Relaxed point defects in ScHf5N5 (C2/m)

Each is one defect in a periodic cell, named by the atoms that it adds and removes. Nearby atoms may have rearranged, and its site needn't be the most stable one. Unless it was free, the lattice is the bulk crystal's, which may come from another functional.

Au in place of one Hf atom (AuHf29N30Sc6), relaxed in LDA:
66
Lattice="-2.9697 6.6902 -5.962 -5.9393 0 -11.924 -9.9638 0 -0.0015" pbc="T T T"
N -10.977 6.637 -17.025
Hf -15.854 6.685 -16.951
N -12.881 4.469 -15.897
N -17.773 6.63 -15.939
Hf -12.823 6.681 -15.921
Hf -14.893 4.431 -14.905
N -11.905 2.233 -13.904
Hf -6.968 2.225 -13.903
Hf -11.961 4.487 -13.876
N -6.941 4.469 -13.912
N -12.014 6.63 -13.871
Hf -7 6.681 -13.887
Hf -13.875 2.215 -12.893
N -8.916 2.236 -12.925
N -13.895 4.45 -12.907
Hf -8.891 4.481 -12.861
Hf -13.933 6.685 -12.859
N -8.846 6.637 -12.782
Sc -10.915 2.235 -11.937
N -5.94 2.206 -11.916
Sc -5.941 4.439 -11.916
N -10.913 4.474 -11.934
Sc -10.909 6.679 -11.932
N -5.955 6.683 -11.911
Hf -7.97 2.21 -11.007
Hf -12.94 4.455 -10.958
N -12.906 2.216 -10.948
N -7.942 4.44 -10.939
N -12.93 6.68 -10.942
Hf -7.923 6.684 -10.873
Hf -14.841 2.215 -9.978
Hf -9.883 4.45 -9.95
Hf -14.877 6.68 -9.952
N -9.915 2.207 -9.942
N -4.952 4.441 -9.943
N -9.928 6.684 -9.938
Au -6.942 0.743 -8.942
Hf -11.924 2.241 -8.943
Hf -6.942 4.42 -8.942
Hf -11.924 6.676 -8.943
Hf -9.006 2.215 -7.907
N -3.968 2.207 -7.942
N -8.931 4.441 -7.941
Hf -4.001 4.45 -7.934
N -13.919 6.684 -7.947
Hf -8.97 6.68 -7.934
Hf -5.96 6.684 -7.01
N -10.941 2.216 -6.938
Hf -5.913 2.21 -6.877
N -5.941 4.44 -6.945
Hf -10.908 4.455 -6.928
N -10.917 6.68 -6.943
N -7.943 2.206 -5.967
Sc -7.943 4.439 -5.968
N -7.929 6.683 -5.973
Sc -2.974 6.678 -5.951
Sc -2.968 2.235 -5.947
N -2.97 4.474 -5.95
Hf -9.972 2.215 -4.992
N -4.967 2.236 -4.959
N -9.952 4.45 -4.979
Hf -4.993 4.481 -5.022
N -11.942 2.233 -3.982
Hf -6.915 2.225 -3.981
Hf -11.886 4.487 -4.01
Hf -3.972 2.294 -2.98
